Relaxed point defects in Sc3InO6 (Ia-3)

Each is one defect in a periodic cell, named by the atoms that it adds and removes. Nearby atoms may have rearranged, and its site needn't be the most stable one. Unless it was free, the lattice is the bulk crystal's, which may come from another functional.

One interstitial In atom (In9O48Sc24, charge +2, atomic moments summing to 0.8 μB), relaxed in r2SCAN:
81
Lattice="0 0 -9.9216 0 9.9216 0 9.9216 0 0" pbc="T T T"
In 4.976 0.018 -9.91
In 0.014 4.975 -9.908
In 4.981 4.975 -9.91
Sc 2.531 7.747 -9.886
Sc 7.371 7.007 -9.822
In 0.834 0.833 -9.092
O 3.351 1.279 -8.94
O 6.39 3.666 -8.932
O 1.452 6.221 -8.927
O 8.392 8.539 -8.801
O 0.987 3.352 -8.647
O 5.916 6.353 -8.553
O 4.071 8.491 -8.589
O 6.221 0.999 -8.474
O 8.831 1.559 -8.511
O 3.669 3.987 -8.495
O 8.619 5.886 -8.461
O 1.417 8.831 -8.367
Sc 4.956 2.497 -7.749
Sc 9.917 7.426 -7.72
Sc 7.748 0.039 -7.396
Sc 7.092 4.947 -7.406
Sc 2.178 4.956 -7.429
Sc 2.952 9.847 -7.34
Sc 5.012 7.436 -7.063
Sc 9.847 2.586 -6.975
O 1.28 0.987 -6.575
O 3.67 5.928 -6.401
O 6.288 8.964 -6.356
O 3.988 1.43 -6.258
O 5.927 3.526 -6.256
O 8.582 4.043 -6.325
O 0.994 6.39 -6.26
O 8.955 8.505 -6.195
O 8.492 1.337 -5.856
O 1.432 3.668 -5.94
O 6.43 6.286 -5.895
O 3.602 8.581 -5.885
Sc 2.497 2.177 -4.971
In 0.017 4.98 -4.951
Sc 2.52 7.093 -4.979
In 0.018 0.015 -4.95
In 4.975 0.016 -4.946
Sc 7.437 2.863 -4.915
In 4.977 4.977 -4.948
Sc 7.458 7.783 -4.923
O 6.353 1.373 -4.01
O 3.524 3.671 -4
O 8.524 6.29 -3.96
O 1.465 8.619 -4.038
O 1 1.452 -3.705
O 8.965 3.57 -3.64
O 1.373 5.917 -3.573
O 4.03 6.43 -3.64
O 5.966 8.524 -3.635
O 3.666 0.993 -3.536
O 6.286 4.028 -3.496
O 8.674 8.969 -3.331
Sc 0.104 7.371 -2.918
Sc 4.946 2.519 -2.834
Sc 7.007 0.104 -2.555
Sc 2.862 5.012 -2.49
Sc 7.782 5.003 -2.469
Sc 2.206 9.916 -2.499
Sc 0.039 2.53 -2.179
Sc 5.003 7.458 -2.143
O 8.539 1.123 -1.533
O 1.336 4.071 -1.434
O 6.29 5.966 -1.403
O 1.124 8.392 -1.386
O 3.731 8.956 -1.42
O 5.885 1.465 -1.307
O 4.041 3.601 -1.345
O 8.969 6.594 -1.25
O 1.557 1.416 -1.095
O 8.504 3.731 -0.972
O 3.57 6.287 -0.962
O 6.595 8.676 -0.956
In 9.14 9.14 -0.785
Sc 2.585 2.951 -0.079
Sc 7.426 2.206 -0.01

O in place of one Sc atom (In8O49Sc23, charge +1, atomic moments summing to 1.7 μB), loosely relaxed in r2SCAN:
80
Lattice="0 0 -9.9216 0 9.9216 0 9.9216 0 0" pbc="T T T"
In 4.966 4.969 -9.92
Sc 7.437 7.119 -9.916
In 4.974 9.894 -9.871
O 3.643 1.395 -9.095
O 6.393 3.655 -8.954
O 1.417 6.372 -8.905
O 8.596 8.608 -8.938
O 8.966 1.447 -8.657
O 4.05 8.355 -8.68
O 0.97 3.577 -8.646
O 5.957 6.398 -8.614
O 6.325 0.974 -8.48
O 3.641 4.004 -8.503
O 8.606 5.931 -8.464
O 1.33 9.139 -8.29
Sc 4.949 2.453 -7.807
Sc 9.856 7.349 -7.705
O 2.122 0 -7.444
Sc 7.816 -0.001 -7.443
Sc 2.16 4.961 -7.445
Sc 7.069 4.964 -7.444
Sc 9.855 2.572 -7.184
Sc 4.946 7.471 -7.085
O 1.328 0.781 -6.601
O 8.604 3.991 -6.424
O 3.64 5.916 -6.385
O 6.323 8.947 -6.409
O 5.955 3.524 -6.275
O 4.054 1.571 -6.206
O 0.968 6.34 -6.243
O 8.967 8.474 -6.232
O 8.597 1.314 -5.95
O 1.416 3.548 -5.985
O 6.392 6.269 -5.932
O 3.642 8.527 -5.792
In 4.975 0.025 -5.015
Sc 7.437 2.803 -4.972
In 4.967 4.955 -4.967
Sc 2.555 2.166 -4.944
In 0.01 4.929 -4.946
Sc 2.481 7.082 -4.938
Sc 7.427 7.753 -4.944
In 9.865 9.878 -4.868
O 6.416 1.299 -4.007
O 3.513 3.655 -3.987
O 8.498 6.256 -3.97
O 1.426 8.603 -3.95
O 0.992 1.423 -3.739
O 8.937 3.516 -3.678
O 5.944 8.488 -3.657
O 3.988 6.377 -3.643
O 3.674 0.991 -3.51
O 6.271 3.971 -3.532
O 1.303 5.928 -3.508
O 8.6 8.908 -3.468
Sc 4.975 2.476 -2.799
Sc 0.002 7.419 -2.782
Sc 2.191 0 -2.484
Sc 7.075 0 -2.483
Sc 2.822 4.96 -2.482
Sc 7.761 4.961 -2.483
Sc 0.002 2.502 -2.185
Sc 4.974 7.446 -2.166
O 8.6 1.015 -1.498
O 1.304 3.991 -1.459
O 3.674 8.933 -1.46
O 6.27 5.949 -1.437
O 5.943 1.434 -1.309
O 3.989 3.544 -1.323
O 8.938 6.404 -1.288
O 0.992 8.499 -1.229
O 1.426 1.317 -1.019
O 8.499 3.666 -0.996
O 3.513 6.267 -0.981
O 6.417 8.624 -0.96
In 9.864 0.042 -0.099
Sc 7.426 2.169 -0.023
Sc 2.484 2.837 -0.029
In 0.012 4.992 -0.02
Sc 2.557 7.758 -0.021

O in place of one Sc atom (In8O49Sc23, charge -1), loosely relaxed in r2SCAN:
80
Lattice="0 0 -9.9216 0 9.9216 0 9.9216 0 0" pbc="T T T"
In 4.97 4.977 -9.91
Sc 7.438 7.109 -9.908
Sc 2.561 7.773 -9.908
In 4.95 9.886 -9.857
O 3.731 1.479 -9.204
O 6.395 3.645 -8.96
O 1.423 6.342 -8.917
O 8.55 8.605 -8.941
O 8.95 1.465 -8.653
O 4.048 8.332 -8.707
O 0.976 3.558 -8.642
O 5.983 6.381 -8.602
O 6.328 0.961 -8.474
O 3.642 4.031 -8.494
O 8.627 5.927 -8.469
O 1.212 9.112 -8.334
Sc 4.907 2.42 -7.806
Sc 9.884 7.382 -7.709
O 2.052 0.017 -7.454
Sc 7.813 0.001 -7.442
Sc 2.152 4.96 -7.444
Sc 7.073 4.961 -7.443
Sc 9.882 2.539 -7.178
Sc 4.906 7.499 -7.084
O 1.212 0.815 -6.549
O 8.626 3.993 -6.417
O 3.641 5.89 -6.394
O 6.326 8.959 -6.415
O 5.982 3.541 -6.287
O 4.045 1.59 -6.184
O 0.975 6.36 -6.247
O 8.948 8.455 -6.234
O 1.423 3.58 -5.972
O 8.55 1.316 -5.943
O 6.393 6.276 -5.927
O 3.723 8.444 -5.693
In 4.946 0.038 -5.033
Sc 2.558 2.148 -4.982
Sc 7.436 2.812 -4.98
In 4.968 4.943 -4.978
In 0.017 4.94 -4.947
Sc 2.527 7.101 -4.944
Sc 7.411 7.766 -4.949
In 9.894 9.876 -4.908
O 6.411 1.3 -4.009
O 3.51 3.652 -3.996
O 8.493 6.26 -3.971
O 1.432 8.602 -3.948
O 0.982 1.428 -3.723
O 8.942 3.518 -3.669
O 4.01 6.346 -3.622
O 5.957 8.498 -3.641
O 3.663 0.995 -3.493
O 6.276 3.972 -3.528
O 1.304 5.932 -3.501
O 8.612 8.92 -3.484
Sc 4.971 2.473 -2.805
Sc 0.011 7.432 -2.789
Sc 2.174 0.001 -2.483
Sc 7.08 0 -2.483
Sc 2.832 4.96 -2.484
Sc 7.768 4.96 -2.483
Sc 0.011 2.488 -2.175
Sc 4.972 7.449 -2.164
O 8.612 0.999 -1.482
O 1.305 3.989 -1.464
O 3.664 8.928 -1.475
O 6.276 5.95 -1.44
O 5.958 1.427 -1.329
O 4.01 3.577 -1.345
O 8.943 6.4 -1.295
O 0.983 8.493 -1.243
O 1.433 1.318 -1.018
O 8.494 3.661 -0.995
O 3.511 6.269 -0.973
O 6.413 8.62 -0.958
In 9.895 0.045 -0.058
Sc 7.412 2.153 -0.018
Sc 2.529 2.818 -0.024
In 0.016 4.979 -0.018

O in place of one Sc atom (In8O49Sc23, charge -3), loosely relaxed in r2SCAN:
80
Lattice="0 0 -9.9216 0 9.9216 0 9.9216 0 0" pbc="T T T"
In 4.956 4.971 -9.911
Sc 7.444 7.093 -9.92
Sc 2.485 7.808 -9.854
In 0.029 9.918 -9.905
In 4.929 9.865 -9.862
O 3.733 1.456 -9.167
O 6.408 3.642 -8.972
O 1.471 6.206 -8.957
O 8.433 8.611 -8.953
O 8.914 1.466 -8.672
O 0.977 3.506 -8.653
O 4.095 8.286 -8.735
O 5.996 6.363 -8.614
O 1.219 8.814 -8.603
O 6.306 0.954 -8.486
O 3.654 4.006 -8.484
O 8.651 5.926 -8.524
Sc 4.933 2.42 -7.779
Sc 0.037 7.454 -7.787
Sc 2.145 4.934 -7.452
Sc 7.108 4.986 -7.462
Sc 7.788 9.91 -7.453
Sc 9.872 2.523 -7.174
Sc 4.906 7.495 -7.1
O 0.84 0.806 -6.591
O 2.312 0.966 -6.643
O 8.631 4.01 -6.408
O 3.643 5.885 -6.418
O 6.308 8.95 -6.417
O 6.029 3.634 -6.325
O 0.986 6.372 -6.275
O 8.915 8.431 -6.253
O 8.405 1.314 -5.958
O 4.385 1.745 -5.995
O 1.418 3.608 -5.958
O 6.388 6.29 -5.94
O 3.737 8.436 -5.708
In 4.958 0.016 -5.003
Sc 2.57 2.118 -5.021
Sc 7.411 2.82 -4.996
In 0.021 4.943 -4.965
In 4.959 4.944 -4.994
Sc 2.518 7.105 -4.983
Sc 7.407 7.763 -4.972
In 9.85 9.888 -4.92
O 3.534 3.673 -3.977
O 8.478 6.241 -3.997
O 1.417 8.595 -4.014
O 6.45 1.297 -3.943
O 0.974 1.408 -3.698
O 8.941 3.502 -3.678
O 4.002 6.359 -3.639
O 5.951 8.486 -3.637
O 3.662 0.973 -3.477
O 6.27 3.975 -3.537
O 1.309 5.922 -3.52
O 8.6 8.91 -3.502
Sc 4.964 2.456 -2.825
Sc 0.016 7.426 -2.83
Sc 7.774 4.947 -2.496
Sc 2.838 4.954 -2.484
Sc 2.142 9.897 -2.503
Sc 7.09 9.906 -2.464
Sc 0.013 2.455 -2.172
Sc 4.943 7.439 -2.145
O 8.631 0.956 -1.455
O 1.306 3.961 -1.483
O 6.275 5.927 -1.454
O 3.64 8.923 -1.474
O 0.965 8.485 -1.374
O 5.948 1.406 -1.321
O 4.011 3.545 -1.336
O 8.95 6.381 -1.327
O 1.44 1.299 -1.013
O 8.488 3.639 -1.01
O 3.517 6.251 -0.993
O 6.39 8.595 -0.974
Sc 7.411 2.13 -0.02
Sc 2.533 2.78 -0.005
In 0.025 4.947 -0.032

O in place of one Sc atom (In8O49Sc23, charge -5), loosely relaxed in r2SCAN:
80
Lattice="0 0 -9.9216 0 9.9216 0 9.9216 0 0" pbc="T T T"
In 0.012 0.008 -9.894
In 9.883 4.923 -9.918
Sc 7.412 7.102 -9.892
In 4.897 5.036 -9.847
In 4.846 9.71 -9.603
O 3.761 1.513 -9.402
O 6.356 3.664 -8.988
O 1.388 6.184 -8.965
O 3.975 7.841 -8.888
O 8.432 8.601 -8.937
O 6.471 1.008 -8.57
O 9.008 1.461 -8.635
O 0.972 3.511 -8.621
O 6.023 6.401 -8.563
O 1.213 8.828 -8.588
O 3.619 3.993 -8.482
O 8.616 5.913 -8.495
Sc 4.853 2.207 -7.815
Sc 0.021 7.454 -7.785
O 4.541 9.854 -7.464
Sc 7.829 0.004 -7.439
Sc 2.147 4.964 -7.443
Sc 7.05 4.968 -7.443
Sc 0.021 2.469 -7.103
Sc 4.834 7.756 -7.092
O 8.614 4.008 -6.396
O 3.613 5.931 -6.405
O 1.211 1.091 -6.305
O 6.008 3.535 -6.318
O 0.966 6.405 -6.27
O 9.01 8.463 -6.253
O 6.482 8.96 -6.273
O 3.979 2.004 -6.045
O 8.436 1.329 -5.945
O 1.397 3.73 -5.925
O 6.366 6.274 -5.901
O 3.759 8.411 -5.459
In 4.861 0.198 -5.275
Sc 2.382 2.178 -4.972
Sc 7.409 2.826 -4.994
In 4.909 4.919 -5.037
In 9.884 4.992 -4.972
In 0.011 9.914 -4.994
Sc 2.502 7.077 -4.932
Sc 7.379 7.785 -4.921
O 6.327 1.296 -4.059
O 3.458 3.69 -3.955
O 8.457 6.252 -3.958
O 1.399 8.6 -3.98
O 8.916 3.524 -3.658
O 0.892 1.405 -3.592
O 3.986 6.321 -3.614
O 5.965 8.453 -3.56
O 3.595 0.996 -3.536
O 6.24 3.978 -3.541
O 1.257 5.947 -3.504
O 8.586 8.972 -3.53
Sc 4.904 2.464 -2.829
Sc 9.882 7.471 -2.837
Sc 2.135 0.001 -2.487
Sc 6.995 0.001 -2.478
Sc 2.793 4.953 -2.491
Sc 7.724 4.962 -2.481
Sc 9.879 2.45 -2.133
Sc 4.896 7.46 -2.135
O 1.256 3.968 -1.469
O 8.585 0.954 -1.433
O 5.962 1.466 -1.392
O 3.984 3.599 -1.354
O 6.236 5.952 -1.424
O 0.885 8.524 -1.381
O 3.591 8.931 -1.435
O 8.918 6.397 -1.309
O 1.401 1.321 -0.988
O 8.454 3.669 -1.006
O 3.435 6.219 -1.037
O 6.322 8.635 -0.895
Sc 7.376 2.141 -0.039
Sc 2.504 2.842 -0.038
Sc 2.368 7.729 -0.006

O in place of one Sc atom (In8O49Sc23, charge +2, atomic moments summing to 2.6 μB), loosely relaxed in r2SCAN:
80
Lattice="0 0 -9.9216 0 9.9216 0 9.9216 0 0" pbc="T T T"
In 4.974 0.018 -9.916
O 3.633 1.38 -9.078
O 6.401 3.687 -8.965
O 1.396 6.373 -8.909
O 8.611 8.614 -8.938
O 8.973 1.443 -8.651
O 4.138 8.26 -8.695
O 0.964 3.586 -8.638
O 5.869 6.484 -8.63
O 6.331 0.98 -8.508
O 3.643 4.018 -8.525
O 8.553 5.939 -8.462
O 1.386 9.13 -8.293
Sc 4.966 2.476 -7.915
Sc 9.844 7.346 -7.703
O 2.171 0 -7.445
Sc 7.809 0 -7.443
Sc 2.161 4.96 -7.445
Sc 7.065 4.96 -7.443
Sc 9.844 2.575 -7.186
Sc 4.964 7.446 -6.972
O 1.383 0.79 -6.598
O 8.556 3.985 -6.426
O 3.642 5.902 -6.363
O 6.33 8.944 -6.38
O 5.876 3.444 -6.261
O 0.963 6.333 -6.252
O 4.132 1.654 -6.198
O 8.974 8.479 -6.238
O 1.396 3.548 -5.98
O 8.612 1.308 -5.95
O 6.401 6.238 -5.924
O 3.634 8.54 -5.808
Sc 7.436 2.772 -4.956
In 4.973 9.902 -4.97
Sc 2.513 2.198 -4.899
In 4.955 4.942 -4.944
In 9.92 4.932 -4.948
Sc 2.484 7.097 -4.941
Sc 7.454 7.754 -4.93
In 9.879 9.874 -4.875
O 6.41 1.28 -4.005
O 3.498 3.652 -3.98
O 8.497 6.252 -3.967
O 1.431 8.61 -3.944
O 0.989 1.431 -3.734
O 8.931 3.507 -3.683
O 3.988 6.374 -3.634
O 5.963 8.466 -3.642
O 3.667 0.987 -3.532
O 6.271 3.966 -3.537
O 1.299 5.929 -3.517
O 8.613 8.907 -3.472
Sc 4.976 2.478 -2.803
Sc 0.004 7.413 -2.787
Sc 2.187 0.001 -2.483
Sc 7.097 0.001 -2.483
Sc 2.801 4.96 -2.483
Sc 7.76 4.96 -2.483
Sc 0.003 2.508 -2.18
Sc 4.974 7.444 -2.163
O 8.612 1.016 -1.493
O 1.298 3.991 -1.452
O 6.27 5.956 -1.432
O 3.667 8.937 -1.434
O 5.961 1.456 -1.323
O 3.987 3.546 -1.332
O 8.931 6.414 -1.283
O 0.99 8.491 -1.232
O 1.431 1.311 -1.023
O 8.498 3.67 -0.999
O 3.497 6.268 -0.989
O 6.411 8.643 -0.962
In 9.878 0.047 -0.091
Sc 2.514 7.723 -0.068
Sc 7.453 2.17 -0.037
Sc 2.483 2.824 -0.026
In 4.955 4.98 -0.024
In 9.92 4.989 -0.018
Sc 7.436 7.149 -0.011

O in place of one Sc atom (In8O49Sc23, charge -2, atomic moments summing to 0.9 μB), loosely relaxed in r2SCAN:
80
Lattice="0 0 -9.9216 0 9.9216 0 9.9216 0 0" pbc="T T T"
Sc 7.431 2.129 -9.918
In 4.955 4.966 -9.903
Sc 7.43 7.089 -9.905
Sc 2.502 7.812 -9.852
In 4.954 9.866 -9.86
O 3.753 1.472 -9.212
O 6.403 3.633 -8.959
O 1.454 6.254 -8.942
O 8.428 8.603 -8.928
O 4.09 8.314 -8.72
O 8.939 1.435 -8.625
O 0.966 3.551 -8.637
O 5.983 6.348 -8.6
O 6.312 0.958 -8.463
O 3.645 4.002 -8.478
O 8.633 5.922 -8.499
O 1.198 8.86 -8.549
Sc 4.917 2.42 -7.793
Sc 0.007 7.431 -7.768
O 1.778 0.881 -7.614
Sc 7.11 4.947 -7.452
Sc 2.15 4.957 -7.448
Sc 7.788 9.908 -7.441
Sc 0.039 2.468 -7.158
Sc 4.911 7.496 -7.096
O 8.655 3.957 -6.427
O 3.654 5.898 -6.401
O 6.313 8.946 -6.397
O 1.329 0.961 -6.289
O 6.002 3.551 -6.284
O 0.979 6.373 -6.266
O 8.961 8.469 -6.239
O 4.084 1.622 -6.141
O 1.465 3.617 -5.956
O 8.546 1.288 -5.934
O 6.409 6.269 -5.934
O 3.68 8.475 -5.748
In 4.934 0.025 -5.023
Sc 7.452 2.798 -4.986
In 0.019 4.938 -4.97
In 4.979 4.952 -4.979
Sc 2.516 7.101 -4.969
Sc 7.414 7.761 -4.956
Sc 2.584 2.172 -4.934
In 9.863 9.865 -4.878
O 6.421 1.291 -3.999
O 3.549 3.671 -3.964
O 8.486 6.243 -3.987
O 1.421 8.596 -3.985
O 0.976 1.41 -3.7
O 8.951 3.506 -3.67
O 4.006 6.36 -3.634
O 5.948 8.484 -3.643
O 3.667 0.999 -3.471
O 6.289 3.965 -3.535
O 1.307 5.918 -3.517
O 8.596 8.897 -3.48
Sc 4.986 2.471 -2.79
Sc 0.018 7.413 -2.805
Sc 7.778 4.947 -2.484
Sc 2.831 4.971 -2.467
Sc 2.154 9.901 -2.478
Sc 7.08 9.907 -2.473
Sc 0.008 2.462 -2.159
Sc 4.95 7.442 -2.144
O 1.303 3.967 -1.471
O 3.649 8.929 -1.466
O 8.626 0.958 -1.45
O 6.272 5.928 -1.446
O 5.977 1.42 -1.32
O 4.006 3.561 -1.331
O 8.943 6.381 -1.308
O 0.975 8.481 -1.339
O 1.432 1.301 -1.005
O 8.492 3.635 -0.996
O 3.515 6.265 -0.977
O 6.399 8.599 -0.976
Sc 2.51 2.798 -0.007
In 0.017 4.959 -0.017
In 0.004 9.91 -0.003

O in place of one Sc atom (In8O49Sc23, charge -4, atomic moments summing to 0.8 μB), loosely relaxed in r2SCAN:
80
Lattice="0 0 -9.9216 0 9.9216 0 9.9216 0 0" pbc="T T T"
In 0.007 0.008 -9.897
In 4.905 5.011 -9.867
Sc 7.414 7.098 -9.903
In 4.878 9.776 -9.752
O 3.697 1.469 -9.268
O 6.358 3.655 -8.975
O 1.398 6.195 -8.965
O 3.991 7.967 -8.881
O 8.421 8.607 -8.945
O 8.985 1.46 -8.629
O 0.969 3.511 -8.618
O 6.001 6.386 -8.58
O 1.206 8.833 -8.583
O 6.427 1.004 -8.546
O 3.629 3.991 -8.467
O 8.612 5.917 -8.501
Sc 4.873 2.297 -7.793
Sc 0.015 7.455 -7.79
O 4.653 9.819 -7.476
Sc 7.835 0.014 -7.445
Sc 2.14 4.964 -7.446
Sc 7.058 4.969 -7.445
Sc 0.023 2.471 -7.096
Sc 4.858 7.644 -7.107
O 8.612 4.01 -6.391
O 3.621 5.926 -6.416
O 1.218 1.088 -6.311
O 5.997 3.555 -6.308
O 0.961 6.408 -6.272
O 8.976 8.47 -6.26
O 6.42 8.987 -6.315
O 4.035 1.89 -6.028
O 8.434 1.328 -5.94
O 1.413 3.722 -5.926
O 6.356 6.296 -5.921
O 3.705 8.433 -5.576
In 4.878 0.127 -5.113
Sc 2.406 2.163 -4.983
Sc 7.412 2.828 -4.987
In 4.914 4.929 -5.019
In 9.891 4.989 -4.969
In 0.01 9.919 -4.994
Sc 2.489 7.083 -4.947
Sc 7.384 7.8 -4.944
O 6.355 1.313 -4.008
O 3.468 3.685 -3.953
O 8.442 6.265 -3.974
O 1.396 8.6 -3.988
O 8.917 3.532 -3.656
O 0.902 1.414 -3.6
O 3.977 6.339 -3.629
O 5.923 8.5 -3.612
O 3.597 0.996 -3.499
O 6.238 3.983 -3.535
O 1.256 5.945 -3.502
O 8.58 8.966 -3.536
Sc 4.906 2.469 -2.817
Sc 9.881 7.466 -2.837
Sc 2.111 0 -2.485
Sc 7.022 0.002 -2.478
Sc 2.789 4.953 -2.486
Sc 7.729 4.963 -2.484
Sc 9.885 2.458 -2.137
Sc 4.897 7.452 -2.148
O 1.259 3.969 -1.464
O 3.592 8.928 -1.466
O 8.58 0.964 -1.431
O 6.235 5.945 -1.433
O 0.889 8.518 -1.378
O 5.919 1.421 -1.34
O 3.977 3.573 -1.333
O 8.917 6.391 -1.313
O 1.402 1.32 -0.982
O 8.446 3.663 -0.999
O 3.454 6.226 -1.026
O 6.346 8.614 -0.945
Sc 7.385 2.136 -0.023
Sc 2.494 2.827 -0.015
In 9.891 4.927 0
Sc 2.379 7.747 -0.001

O in place of one In atom (In7O49Sc24, charge +1, atomic moments summing to 1.7 μB), loosely relaxed in r2SCAN:
80
Lattice="0 0 -9.9216 0 9.9216 0 9.9216 0 0" pbc="T T T"
In 4.962 9.913 -9.912
O 0.283 0.207 -9.384
O 6.411 3.635 -8.968
O 3.569 1.327 -8.942
O 1.399 6.377 -8.913
O 8.273 8.455 -8.759
O 9.361 1.018 -8.611
O 0.941 3.521 -8.618
O 5.891 6.383 -8.625
O 3.865 8.514 -8.601
O 1.059 9.226 -8.593
O 6.381 0.999 -8.52
O 3.653 4.001 -8.479
O 8.595 5.873 -8.497
Sc 4.997 2.504 -7.801
Sc 9.78 7.397 -7.786
Sc 2.138 4.996 -7.452
Sc 2.873 0.089 -7.398
Sc 7.086 4.943 -7.445
Sc 7.719 9.811 -7.407
Sc 4.925 7.428 -7.123
Sc 0.086 2.52 -7.04
O 1.345 0.983 -6.378
O 8.618 3.971 -6.414
O 3.63 5.947 -6.403
O 6.222 8.924 -6.388
O 4.011 1.437 -6.283
O 5.937 3.523 -6.275
O 0.942 6.396 -6.286
O 8.937 8.461 -6.225
O 8.501 1.32 -6.035
O 6.378 6.261 -5.957
O 1.447 3.657 -5.948
O 3.494 8.63 -5.948
In 9.9 0.012 -4.961
Sc 7.446 2.799 -4.967
In 4.954 4.966 -4.965
In 9.9 4.964 -4.959
Sc 2.456 7.109 -4.97
Sc 2.497 2.144 -4.936
Sc 7.417 7.741 -4.939
In 4.951 9.903 -4.937
O 6.401 1.292 -3.999
O 3.519 3.659 -3.991
O 8.45 6.25 -3.982
O 1.412 8.616 -4.014
O 0.967 1.44 -3.682
O 8.943 3.514 -3.664
O 3.964 6.404 -3.668
O 5.936 8.465 -3.656
O 3.649 0.98 -3.542
O 6.265 3.97 -3.542
O 1.292 5.938 -3.548
O 8.603 8.943 -3.534
Sc 4.95 2.487 -2.832
Sc 9.903 7.44 -2.821
Sc 7.124 0 -2.485
Sc 7.768 4.945 -2.489
Sc 2.8 4.97 -2.496
Sc 2.13 9.919 -2.469
Sc 4.965 7.431 -2.169
Sc 0.011 2.453 -2.139
O 8.543 1.097 -1.535
O 6.249 5.926 -1.47
O 3.679 8.953 -1.457
O 1.309 4.031 -1.417
O 1.115 8.366 -1.42
O 5.908 1.447 -1.314
O 3.986 3.538 -1.323
O 8.932 6.401 -1.305
O 1.567 1.398 -1.1
O 8.487 3.658 -0.962
O 3.513 6.269 -0.989
O 6.379 8.62 -0.971
Sc 7.425 2.108 -0.119
Sc 2.486 7.754 -0.087
Sc 2.494 2.837 -0.017
In 0.006 4.983 -0.017
In 4.963 4.952 -0.02
Sc 7.403 7.091 -0.008

O in place of one In atom (In7O49Sc24, charge -1), loosely relaxed in r2SCAN:
80
Lattice="0 0 -9.9216 0 9.9216 0 9.9216 0 0" pbc="T T T"
Sc 2.493 2.84 -9.85
Sc 7.445 7.141 -9.918
O 0.755 0.507 -9.487
O 6.365 3.651 -8.953
O 3.544 1.339 -8.927
O 1.407 6.366 -8.938
O 8.365 8.554 -8.835
O 1.383 9.244 -8.836
O 0.975 3.579 -8.603
O 5.926 6.393 -8.633
O 3.932 8.479 -8.609
O 6.201 0.945 -8.494
O 8.716 1.649 -8.48
O 3.632 4.002 -8.484
O 8.618 5.917 -8.478
Sc 9.811 7.499 -7.868
Sc 4.981 2.484 -7.79
Sc 7.789 0.043 -7.504
Sc 7.101 4.94 -7.455
Sc 2.865 0.061 -7.432
Sc 2.11 4.996 -7.432
Sc 9.883 2.471 -7.124
Sc 4.968 7.446 -7.127
O 1.311 0.949 -6.395
O 8.598 3.989 -6.381
O 3.651 5.935 -6.41
O 6.263 8.945 -6.407
O 3.976 1.448 -6.261
O 5.938 3.513 -6.269
O 0.955 6.425 -6.302
O 8.974 8.506 -6.277
O 6.394 6.26 -5.96
O 3.511 8.611 -5.96
O 8.513 1.307 -5.861
O 1.445 3.656 -5.928
In 4.962 4.95 -4.968
In 9.906 4.963 -4.984
Sc 2.464 7.085 -4.992
Sc 7.451 7.781 -4.995
In 4.962 9.902 -4.961
In 9.914 0.003 -4.939
Sc 2.462 2.129 -4.936
Sc 7.436 2.799 -4.948
O 1.426 8.592 -4.063
O 6.372 1.295 -3.991
O 3.518 3.632 -3.983
O 8.453 6.242 -4.006
O 3.964 6.373 -3.671
O 5.94 8.445 -3.686
O 1.004 1.405 -3.555
O 8.938 3.512 -3.649
O 3.631 0.938 -3.531
O 6.25 3.963 -3.517
O 1.294 5.889 -3.545
O 8.608 8.92 -3.533
Sc 4.943 2.437 -2.813
Sc 9.909 7.418 -2.826
Sc 7.122 0.004 -2.466
Sc 2.792 4.921 -2.492
Sc 7.759 4.959 -2.483
Sc 2.109 9.778 -2.49
Sc 4.983 7.421 -2.184
Sc 9.818 2.446 -2.143
O 8.503 1.108 -1.56
O 6.256 5.928 -1.461
O 1.144 8.277 -1.469
O 3.699 8.922 -1.473
O 1.31 3.878 -1.413
O 5.863 1.399 -1.314
O 3.957 3.491 -1.299
O 8.934 6.389 -1.313
O 8.464 3.694 -0.967
O 3.527 6.218 -1.008
O 6.392 8.594 -1
O 1.471 1.053 -0.747
Sc 2.486 7.745 -0.118
Sc 7.459 2.111 -0.027
In 4.968 4.948 -0.018
In 9.918 4.966 -0.013
In 4.951 9.894 -0.006

O in place of one In atom (In7O49Sc24, charge -3), loosely relaxed in r2SCAN:
80
Lattice="0 0 -9.9216 0 9.9216 0 9.9216 0 0" pbc="T T T"
Sc 2.366 7.854 -9.893
O 3.603 1.406 -8.977
O 6.366 3.651 -8.976
O 1.36 6.246 -8.979
O 1.5 9.664 -9.038
O 8.354 8.486 -8.813
O 0.979 3.519 -8.637
O 5.916 6.395 -8.626
O 4.025 8.527 -8.622
O 6.244 0.96 -8.511
O 8.79 1.577 -8.541
O 3.649 4.032 -8.483
O 8.555 5.827 -8.529
O 1.398 8.616 -7.997
Sc 4.971 2.497 -7.823
Sc 9.729 7.356 -7.759
Sc 7.808 0.021 -7.532
Sc 2.841 0.084 -7.487
Sc 7.061 4.924 -7.463
Sc 2.112 4.968 -7.476
Sc 9.89 2.457 -7.16
Sc 4.956 7.481 -7.126
O 1.307 1.009 -6.416
O 8.587 3.984 -6.4
O 3.63 5.959 -6.425
O 6.261 8.964 -6.403
O 3.979 1.476 -6.284
O 5.924 3.526 -6.269
O 0.925 6.364 -6.283
O 8.904 8.458 -6.231
O 1.437 3.669 -5.958
O 6.374 6.269 -5.957
O 8.477 1.301 -5.908
O 3.544 8.625 -5.939
In 4.943 0.012 -4.972
Sc 2.444 2.143 -4.97
Sc 7.443 2.807 -4.956
In 9.905 4.934 -4.962
In 4.931 4.972 -4.973
Sc 2.444 7.129 -5.019
Sc 7.406 7.786 -4.956
In 9.905 9.916 -4.997
O 1.399 8.617 -4.077
O 6.363 1.318 -4.003
O 3.489 3.676 -3.996
O 8.439 6.244 -4.012
O 0.933 1.428 -3.711
O 8.926 3.522 -3.657
O 3.953 6.426 -3.675
O 5.903 8.483 -3.667
O 3.621 0.979 -3.557
O 1.292 5.94 -3.573
O 6.237 3.982 -3.537
O 8.585 8.933 -3.54
Sc 4.911 2.471 -2.827
Sc 9.915 7.455 -2.831
Sc 7.115 0.03 -2.48
Sc 2.787 5.01 -2.477
Sc 7.755 4.956 -2.489
Sc 2.087 9.893 -2.435
Sc 0.011 2.404 -2.127
Sc 4.925 7.467 -2.142
O 8.512 1.107 -1.588
O 1.289 4.047 -1.465
O 6.229 5.941 -1.473
O 1.111 8.3 -1.458
O 3.668 8.979 -1.448
O 5.871 1.438 -1.334
O 3.973 3.573 -1.338
O 8.899 6.405 -1.337
O 1.59 1.42 -1.162
O 8.472 3.685 -0.987
O 3.5 6.309 -0.977
O 6.393 8.617 -1.003
Sc 2.457 2.804 -0.05
In 4.951 0.015 -0.023
Sc 7.5 2.107 -0.046
In 4.932 4.986 -0.014
In 9.908 4.956 -0.044
Sc 7.428 7.128 -0.015
